Relaxed structures from a DFT study of EtSH adsorbed on hydroxylated monoclinic ZrO2(-111), with 4.5 bridging OH per nm²

They can include metastable forms and reference structures, such as a clean host or a free molecule. Learned potentials proposed many of the starting structures, and made any amorphous part.

A slab (C2H18O78SZr36), relaxed in r2SCAN+rVV10 with the first 45 atoms held:
135
Lattice="11.9703 0 0 -4.9808 11.1149 0 0 0 31" pbc="T T F"
H 0.136 2.003 5.001
H 6.455 5.707 5.001
H 0.808 9.414 5
H 7.439 2.711 5.131
H 1.79 6.416 5.131
H -3.862 10.115 5.135
O -0.314 2.757 5.399
O 6.005 6.461 5.4
O 0.357 10.167 5.4
O 7.946 3.331 5.665
O 2.297 7.037 5.664
O -3.355 10.739 5.665
O 10.665 0.424 6.316
O 5.014 4.129 6.315
O -0.636 7.834 6.316
O 4.149 0.677 6.63
O 8.146 0.699 6.563
Zr 9.684 2.355 6.648
O -1.501 4.382 6.631
O 2.496 4.404 6.561
Zr 4.033 6.059 6.648
O -3.155 8.109 6.562
O 4.819 8.087 6.63
Zr -1.617 9.764 6.647
Zr 3.741 2.632 7.046
Zr -1.91 6.337 7.046
Zr 4.411 10.042 7.046
Zr 6.226 0.108 7.101
Zr 0.575 3.813 7.1
Zr 6.894 7.518 7.101
O 1.75 2.014 7.175
O 8.07 5.719 7.178
O 2.42 9.424 7.178
Zr 0.501 0.4 7.405
Zr 6.821 4.106 7.405
Zr 1.17 7.811 7.405
O 5.89 2.14 7.743
O 0.24 5.845 7.743
O 6.559 9.55 7.743
O -0.659 2.231 8.026
O 5.661 5.936 8.027
O 0.011 9.641 8.027
O 8.57 3.07 8.241
O 2.919 6.775 8.241
O -2.731 10.48 8.24
O 3.797 3.009 8.989
O -1.852 6.719 8.986
O 4.465 10.424 8.993
O 6.692 0.196 9.325
O 1.036 3.899 9.316
O 7.351 7.609 9.32
O 0.242 0.317 9.545
O 6.56 4.016 9.546
O 0.912 7.725 9.546
Zr 5.566 2.027 9.844
Zr -0.087 5.734 9.843
Zr 6.219 9.449 9.862
O 4.248 0.464 10.009
O -1.404 4.17 10.007
O 4.912 7.872 10.016
Zr -0.283 2.34 10.167
Zr 6.037 6.045 10.165
Zr 0.39 9.752 10.17
Zr 8.619 3.558 10.256
Zr 2.968 7.258 10.262
Zr -2.68 10.965 10.257
O 9.743 1.731 10.421
O 4.09 5.427 10.415
O -1.557 9.136 10.417
Zr 8.442 0.152 10.607
Zr 2.775 3.862 10.584
Zr -2.877 7.571 10.578
O 1.777 1.873 10.884
O 8.094 5.583 10.873
O 2.447 9.283 10.892
O 7.307 1.992 11.12
O 1.65 5.695 11.112
O -3.994 9.409 11.109
O 4.539 2.875 11.443
O -1.111 6.583 11.438
O 5.212 10.296 11.465
O -0.216 2.846 12.192
O 6.088 6.523 12.191
O 0.44 10.245 12.196
O 8.988 3.683 12.388
O 3.338 7.355 12.396
O -2.308 11.075 12.392
O 8.088 0.043 12.719
O 2.443 3.749 12.692
O -3.206 7.455 12.678
Zr 1.526 1.774 13.015
Zr 7.839 5.491 13.015
Zr 2.192 9.185 13.024
O 0.268 0.181 13.269
Zr 7.757 2.091 13.313
O 6.584 3.883 13.254
Zr 2.115 5.785 13.328
O 0.935 7.584 13.267
Zr -3.544 9.491 13.313
Zr 4.596 3.257 13.381
Zr -1.053 6.967 13.374
Zr 5.263 10.674 13.456
O 9.826 1.554 13.749
Zr -1.36 3.562 13.76
O 4.187 5.214 13.797
Zr 4.97 7.241 13.779
O -1.467 8.923 13.782
O 6.513 8.864 13.802
Zr -0.688 10.946 13.786
O 5.84 1.492 13.88
O 0.189 5.19 13.866
O 3.315 1.759 14.121
O -2.332 5.477 14.117
O 3.982 9.148 14.12
O 0.368 2.56 14.788
O 6.709 6.264 14.765
O 1.051 9.974 14.769
O 8.643 3.145 15.037
O 2.988 6.825 15.039
O -2.643 10.537 15.029
H 0.879 3.213 15.28
H 7.219 6.898 15.281
H 1.55 10.637 15.258
H 1.908 0.179 15.442
H 8.186 3.899 15.429
H 2.524 7.575 15.428
H -0.458 1.033 15.926
S 5.961 10.964 16.258
H 8.994 1.244 16.386
H 3.282 9.905 16.466
C 9.436 0.51 17.061
C 3.516 10.472 17.37
H 2.587 10.85 17.8
H 9.742 1.023 17.974
H 3.959 9.778 18.087

A slab (C2H18O78SZr36), relaxed in r2SCAN+rVV10 with the first 45 atoms held:
135
Lattice="11.9703 0 0 -4.9808 11.1149 0 0 0 31" pbc="T T F"
H 0.136 2.003 5.001
H 6.455 5.707 5.001
H 0.808 9.414 5
H 7.439 2.711 5.131
H 1.79 6.416 5.131
H -3.862 10.115 5.135
O -0.314 2.757 5.399
O 6.005 6.461 5.4
O 0.357 10.167 5.4
O 7.946 3.331 5.665
O 2.297 7.037 5.664
O -3.355 10.739 5.665
O 10.665 0.424 6.316
O 5.014 4.129 6.315
O -0.636 7.834 6.316
O 4.149 0.677 6.63
O 8.146 0.699 6.563
Zr 9.684 2.355 6.648
O -1.501 4.382 6.631
O 2.496 4.404 6.561
Zr 4.033 6.059 6.648
O -3.155 8.109 6.562
O 4.819 8.087 6.63
Zr -1.617 9.764 6.647
Zr 3.741 2.632 7.046
Zr -1.91 6.337 7.046
Zr 4.411 10.042 7.046
Zr 6.226 0.108 7.101
Zr 0.575 3.813 7.1
Zr 6.894 7.518 7.101
O 1.75 2.014 7.175
O 8.07 5.719 7.178
O 2.42 9.424 7.178
Zr 0.501 0.4 7.405
Zr 6.821 4.106 7.405
Zr 1.17 7.811 7.405
O 5.89 2.14 7.743
O 0.24 5.845 7.743
O 6.559 9.55 7.743
O -0.659 2.231 8.026
O 5.661 5.936 8.027
O 0.011 9.641 8.027
O 8.57 3.07 8.241
O 2.919 6.775 8.241
O -2.731 10.48 8.24
O 3.799 3.01 8.99
O -1.852 6.721 8.987
O 4.465 10.427 8.991
O 6.692 0.197 9.325
O 1.037 3.9 9.315
O 7.351 7.609 9.318
O 0.242 0.316 9.546
O 6.562 4.018 9.545
O 0.912 7.725 9.546
Zr 5.565 2.027 9.845
Zr -0.088 5.735 9.844
Zr 6.221 9.447 9.858
O 4.248 0.464 10.009
O -1.406 4.172 10.002
O 4.911 7.871 10.012
Zr -0.281 2.34 10.166
Zr 6.036 6.046 10.164
Zr 0.389 9.752 10.169
Zr 8.621 3.561 10.256
Zr 2.967 7.257 10.262
Zr -2.681 10.965 10.26
O 9.744 1.732 10.421
O 4.09 5.427 10.417
O -1.556 9.136 10.419
Zr 8.442 0.152 10.604
Zr 2.775 3.861 10.586
Zr -2.878 7.571 10.579
O 1.783 1.872 10.882
O 8.091 5.588 10.875
O 2.446 9.282 10.89
O 7.309 1.996 11.12
O 1.648 5.694 11.113
O -3.997 9.405 11.108
O 4.548 2.882 11.445
O -1.112 6.583 11.443
O 5.201 10.28 11.459
O -0.199 2.87 12.177
O 6.089 6.533 12.194
O 0.437 10.244 12.196
O 8.983 3.697 12.39
O 3.335 7.349 12.395
O -2.302 11.072 12.393
O 8.081 0.041 12.718
O 2.451 3.751 12.693
O -3.204 7.461 12.685
Zr 1.528 1.777 13.019
Zr 7.842 5.495 13.019
Zr 2.193 9.185 13.021
O 0.264 0.179 13.222
Zr 7.769 2.092 13.305
O 6.594 3.885 13.286
Zr 2.115 5.784 13.329
O 0.934 7.588 13.275
Zr -3.547 9.495 13.321
Zr 4.603 3.255 13.385
Zr -1.055 6.97 13.38
Zr 5.269 10.682 13.439
O 9.846 1.564 13.662
Zr -1.342 3.564 13.752
O 4.189 5.216 13.806
Zr 4.966 7.237 13.78
O -1.465 8.928 13.806
Zr -0.689 10.945 13.784
O 5.846 1.489 13.877
O 0.188 5.197 13.863
O 6.518 8.885 13.857
O 3.321 1.76 14.119
O -2.335 5.474 14.125
O 3.987 9.143 14.106
O 0.36 2.544 14.759
O 6.713 6.271 14.768
O 1.068 9.988 14.773
O 2.983 6.829 15.044
O -2.685 10.546 15.028
O 8.695 3.082 15.056
H 1.558 10.705 15.192
H 0.869 3.142 15.318
H 7.235 6.912 15.262
H 1.824 0.168 15.434
H 2.511 7.583 15.415
H 8.243 3.826 15.473
S 10.565 0.078 16.29
H 9.734 1.14 16.257
H 5.7 8.361 16.405
H 3.628 9.809 16.494
C 4.492 9.992 17.132
C 5.273 8.708 17.349
H 4.619 7.925 17.736
H 6.098 8.857 18.047
H 4.17 10.426 18.078

A slab (C2H18O78SZr36), relaxed in r2SCAN+rVV10 with the first 45 atoms held:
135
Lattice="11.9703 0 0 -4.9808 11.1149 0 0 0 31" pbc="T T F"
H 0.136 2.003 5.001
H 6.455 5.707 5.001
H 0.808 9.414 5
H 7.439 2.711 5.131
H 1.79 6.416 5.131
H -3.862 10.115 5.135
O -0.314 2.757 5.399
O 6.005 6.461 5.4
O 0.357 10.167 5.4
O 7.946 3.331 5.665
O 2.297 7.037 5.664
O -3.355 10.739 5.665
O 10.665 0.424 6.316
O 5.014 4.129 6.315
O -0.636 7.834 6.316
O 4.149 0.677 6.63
O 8.146 0.699 6.563
Zr 9.684 2.355 6.648
O -1.501 4.382 6.631
O 2.496 4.404 6.561
Zr 4.033 6.059 6.648
O -3.155 8.109 6.562
O 4.819 8.087 6.63
Zr -1.617 9.764 6.647
Zr 3.741 2.632 7.046
Zr -1.91 6.337 7.046
Zr 4.411 10.042 7.046
Zr 6.226 0.108 7.101
Zr 0.575 3.813 7.1
Zr 6.894 7.518 7.101
O 1.75 2.014 7.175
O 8.07 5.719 7.178
O 2.42 9.424 7.178
Zr 0.501 0.4 7.405
Zr 6.821 4.106 7.405
Zr 1.17 7.811 7.405
O 5.89 2.14 7.743
O 0.24 5.845 7.743
O 6.559 9.55 7.743
O -0.659 2.231 8.026
O 5.661 5.936 8.027
O 0.011 9.641 8.027
O 8.57 3.07 8.241
O 2.919 6.775 8.241
O -2.731 10.48 8.24
O 3.799 3.01 8.989
O -1.852 6.721 8.986
O 4.465 10.426 8.993
O 6.692 0.196 9.326
O 1.036 3.899 9.314
O 7.351 7.61 9.319
O 0.242 0.317 9.546
O 6.561 4.016 9.546
O 0.912 7.725 9.547
Zr 5.567 2.027 9.845
Zr -0.088 5.734 9.843
Zr 6.219 9.449 9.86
O 4.249 0.464 10.009
O -1.405 4.17 10.004
O 4.911 7.872 10.012
Zr -0.283 2.34 10.167
Zr 6.036 6.047 10.164
Zr 0.391 9.752 10.17
Zr 8.619 3.559 10.257
Zr 2.967 7.258 10.262
Zr -2.679 10.966 10.257
O 9.744 1.731 10.421
O 4.09 5.427 10.416
O -1.557 9.136 10.419
Zr 8.443 0.152 10.609
Zr 2.775 3.862 10.583
Zr -2.878 7.571 10.578
O 1.78 1.873 10.881
O 8.091 5.586 10.874
O 2.446 9.283 10.892
O 7.308 1.993 11.122
O 1.647 5.693 11.11
O -3.996 9.409 11.111
O 4.542 2.878 11.443
O -1.113 6.582 11.44
O 5.208 10.286 11.462
O -0.207 2.858 12.186
O 6.09 6.535 12.192
O 0.438 10.243 12.198
O 8.986 3.691 12.387
O 3.334 7.347 12.392
O -2.303 11.076 12.394
O 8.088 0.041 12.722
O 2.447 3.751 12.692
O -3.207 7.461 12.68
Zr 1.526 1.778 13.012
Zr 7.84 5.493 13.017
Zr 2.194 9.182 13.024
O 0.267 0.184 13.253
Zr 7.764 2.093 13.318
O 6.588 3.885 13.27
Zr 2.113 5.784 13.327
O 0.933 7.583 13.263
Zr -3.542 9.497 13.309
Zr 4.599 3.255 13.381
Zr -1.055 6.971 13.376
Zr 5.263 10.676 13.452
O 9.843 1.561 13.705
Zr -1.357 3.564 13.76
O 4.188 5.215 13.801
Zr 4.965 7.235 13.78
O -1.472 8.927 13.802
Zr -0.68 10.95 13.786
O 5.838 1.492 13.869
O 0.188 5.192 13.869
O 6.525 8.887 13.858
O 3.316 1.76 14.123
O -2.334 5.481 14.119
O 3.987 9.132 14.103
O 0.372 2.553 14.786
O 6.71 6.273 14.769
O 1.059 9.971 14.768
O 8.676 3.129 15.029
O 2.985 6.826 15.038
O -2.662 10.552 15.038
H 7.225 6.93 15.249
H 0.881 3.211 15.273
H 1.574 10.61 15.274
H 1.891 0.222 15.399
H 8.225 3.874 15.443
H 2.525 7.581 15.423
H 11.39 1.016 16.023
S 10.448 0.073 16.256
H 7.284 9.62 16.336
C 6.515 9.922 17.047
H 5.84 9.076 17.194
H 0.797 0.122 18.196
C 7.116 10.39 18.358
H -4.271 9.585 18.81
H 6.344 10.699 19.063

A slab (C2H18O78SZr36), relaxed in r2SCAN+rVV10 with the first 45 atoms held:
135
Lattice="11.9703 0 0 -4.9808 11.1149 0 0 0 31" pbc="T T F"
H 0.136 2.003 5.001
H 6.455 5.707 5.001
H 0.808 9.414 5
H 7.439 2.711 5.131
H 1.79 6.416 5.131
H -3.862 10.115 5.135
O -0.314 2.757 5.399
O 6.005 6.461 5.4
O 0.357 10.167 5.4
O 7.946 3.331 5.665
O 2.297 7.037 5.664
O -3.355 10.739 5.665
O 10.665 0.424 6.316
O 5.014 4.129 6.315
O -0.636 7.834 6.316
O 4.149 0.677 6.63
O 8.146 0.699 6.563
Zr 9.684 2.355 6.648
O -1.501 4.382 6.631
O 2.496 4.404 6.561
Zr 4.033 6.059 6.648
O -3.155 8.109 6.562
O 4.819 8.087 6.63
Zr -1.617 9.764 6.647
Zr 3.741 2.632 7.046
Zr -1.91 6.337 7.046
Zr 4.411 10.042 7.046
Zr 6.226 0.108 7.101
Zr 0.575 3.813 7.1
Zr 6.894 7.518 7.101
O 1.75 2.014 7.175
O 8.07 5.719 7.178
O 2.42 9.424 7.178
Zr 0.501 0.4 7.405
Zr 6.821 4.106 7.405
Zr 1.17 7.811 7.405
O 5.89 2.14 7.743
O 0.24 5.845 7.743
O 6.559 9.55 7.743
O -0.659 2.231 8.026
O 5.661 5.936 8.027
O 0.011 9.641 8.027
O 8.57 3.07 8.241
O 2.919 6.775 8.241
O -2.731 10.48 8.24
O 3.796 3.014 8.988
O -1.853 6.718 8.988
O 4.467 10.423 8.988
O 6.684 0.194 9.317
O 1.035 3.9 9.318
O 7.355 7.607 9.318
O 0.242 0.315 9.545
O 6.56 4.02 9.546
O 0.912 7.726 9.546
Zr 5.561 2.03 9.843
Zr -0.088 5.735 9.844
Zr 6.23 9.441 9.845
O 4.245 0.463 10.012
O -1.405 4.17 10.011
O 4.916 7.874 10.011
Zr -0.285 2.34 10.168
Zr 6.037 6.046 10.171
Zr 0.387 9.749 10.169
Zr 8.617 3.559 10.264
Zr 2.97 7.262 10.265
Zr -2.681 10.966 10.263
O 9.742 1.726 10.419
O 4.092 5.431 10.422
O -1.559 9.136 10.421
Zr 8.424 0.16 10.584
Zr 2.773 3.865 10.586
Zr -2.876 7.568 10.584
O 1.776 1.874 10.886
O 8.095 5.582 10.885
O 2.447 9.285 10.886
O 7.3 1.992 11.109
O 1.652 5.701 11.112
O -3.999 9.405 11.116
O 4.535 2.878 11.439
O -1.107 6.588 11.44
O 5.21 10.296 11.439
O -0.226 2.837 12.194
O 6.091 6.544 12.197
O 0.447 10.249 12.195
O 8.994 3.654 12.392
O 3.349 7.369 12.4
O -2.307 11.067 12.4
O 8.097 0.05 12.69
O 2.443 3.757 12.69
O -3.199 7.462 12.685
Zr 1.527 1.782 13.023
Zr 7.838 5.49 13.03
Zr 2.204 9.189 13.025
O 6.586 3.878 13.237
O 0.273 0.179 13.269
Zr 7.765 2.086 13.325
Zr 2.119 5.795 13.331
O 0.939 7.593 13.256
Zr -3.538 9.487 13.328
Zr 4.599 3.266 13.376
Zr -1.048 6.968 13.377
Zr 5.27 10.672 13.378
O 9.839 1.519 13.802
Zr -1.351 3.537 13.781
O 4.187 5.221 13.799
Zr 4.985 7.248 13.8
O -1.461 8.929 13.808
O 6.506 8.91 13.842
Zr -0.672 10.961 13.777
O 5.842 1.493 13.868
O 0.196 5.205 13.882
O 3.325 1.766 14.112
O -2.322 5.46 14.096
O 3.995 9.177 14.123
O 6.718 6.269 14.746
O 0.396 2.57 14.763
O 1.061 9.974 14.767
O 8.637 3.146 15.03
O 2.997 6.847 15.037
O -2.634 10.566 15.046
H 0.904 3.213 15.269
H 1.572 10.598 15.294
H 1.899 0.206 15.446
H 8.174 3.893 15.426
H 7.257 6.814 15.352
H 2.546 7.601 15.433
H -0.412 8.178 16.11
H -2.748 8.912 16.229
H -1.865 6.082 16.278
S -3.308 7.895 16.928
C -0.523 7.611 17.039
C -1.824 6.828 17.073
H 0.326 6.927 17.125
H -0.473 8.328 17.86
H -1.941 6.307 18.024

A slab (C2H18O78SZr36), relaxed in r2SCAN+rVV10 with the first 45 atoms held:
135
Lattice="11.9703 0 0 -4.9808 11.1149 0 0 0 31" pbc="T T F"
H 0.136 2.003 5.001
H 6.455 5.707 5.001
H 0.808 9.414 5
H 7.439 2.711 5.131
H 1.79 6.416 5.131
H -3.862 10.115 5.135
O -0.314 2.757 5.399
O 6.005 6.461 5.4
O 0.357 10.167 5.4
O 7.946 3.331 5.665
O 2.297 7.037 5.664
O -3.355 10.739 5.665
O 10.665 0.424 6.316
O 5.014 4.129 6.315
O -0.636 7.834 6.316
O 4.149 0.677 6.63
O 8.146 0.699 6.563
Zr 9.684 2.355 6.648
O -1.501 4.382 6.631
O 2.496 4.404 6.561
Zr 4.033 6.059 6.648
O -3.155 8.109 6.562
O 4.819 8.087 6.63
Zr -1.617 9.764 6.647
Zr 3.741 2.632 7.046
Zr -1.91 6.337 7.046
Zr 4.411 10.042 7.046
Zr 6.226 0.108 7.101
Zr 0.575 3.813 7.1
Zr 6.894 7.518 7.101
O 1.75 2.014 7.175
O 8.07 5.719 7.178
O 2.42 9.424 7.178
Zr 0.501 0.4 7.405
Zr 6.821 4.106 7.405
Zr 1.17 7.811 7.405
O 5.89 2.14 7.743
O 0.24 5.845 7.743
O 6.559 9.55 7.743
O -0.659 2.231 8.026
O 5.661 5.936 8.027
O 0.011 9.641 8.027
O 8.57 3.07 8.241
O 2.919 6.775 8.241
O -2.731 10.48 8.24
O 3.795 3.015 8.981
O -1.861 6.699 8.995
O 4.473 10.427 8.988
O 6.683 0.187 9.308
O 1.026 3.904 9.312
O 7.356 7.596 9.329
O 0.241 0.312 9.544
O 6.568 4.026 9.542
O 0.908 7.721 9.545
Zr 5.56 2.03 9.839
Zr -0.094 5.735 9.846
Zr 6.228 9.443 9.857
O 4.251 0.464 10.03
O 4.919 7.879 10.023
O -1.405 4.164 10.052
Zr -0.27 2.332 10.158
Zr 6.038 6.041 10.174
Zr 0.389 9.743 10.167
Zr 8.618 3.543 10.281
Zr 2.968 7.267 10.258
Zr -2.679 10.96 10.255
O 9.751 1.729 10.442
O 4.086 5.445 10.403
O -1.568 9.126 10.402
Zr 8.426 0.157 10.573
Zr 2.776 3.874 10.574
Zr -2.879 7.562 10.597
O 1.799 1.873 10.855
O 8.096 5.553 10.921
O 2.453 9.289 10.879
O 7.299 1.993 11.078
O 1.648 5.703 11.112
O -4 9.402 11.114
O 4.559 2.947 11.415
O -1.11 6.593 11.451
O 5.214 10.308 11.456
O -0.186 2.816 12.182
O 6.082 6.51 12.207
O 0.423 10.164 12.186
O 3.329 7.367 12.393
O -2.304 11.067 12.389
O 8.953 3.632 12.51
O 8.109 0.052 12.671
O 2.451 3.749 12.672
O -3.223 7.454 12.698
Zr 1.562 1.763 13.01
Zr 2.176 9.187 13.029
Zr 7.82 5.473 13.061
O 0.247 0.187 13.22
Zr 7.705 2.011 13.35
Zr 2.136 5.795 13.323
O 0.936 7.579 13.309
Zr -3.56 9.498 13.325
Zr 4.578 3.253 13.366
O 6.603 3.851 13.447
Zr -1.066 6.973 13.39
Zr 5.249 10.722 13.403
O 5.722 1.429 13.577
Zr -1.232 3.573 13.753
O 0.19 5.193 13.832
O 4.18 5.233 13.778
Zr 4.959 7.27 13.792
O -1.48 8.914 13.809
Zr -0.683 10.946 13.775
O 9.78 1.605 13.927
O 6.491 8.935 13.869
O 3.312 1.778 14.148
O -2.349 5.467 14.148
O 3.992 9.191 14.094
O 0.469 2.524 14.703
O 1.086 10.044 14.743
O 6.694 6.328 14.776
O 3.03 6.863 15.032
O -2.682 10.559 15.015
H 1.65 10.689 15.214
H 7.195 6.967 15.293
H 1.848 0.196 15.415
H 0.892 2.994 15.425
H 2.583 7.615 15.438
S 7.747 1.62 15.935
H 5.927 4.026 15.887
O 10.127 3.606 15.982
H 9.669 4.457 16.034
H 5.356 1.544 16.116
H 9.427 2.922 16.173
C 6.142 2.017 16.713
C 5.877 3.507 16.847
H 4.893 3.687 17.291
H 6.625 3.975 17.49
H 6.138 1.535 17.692
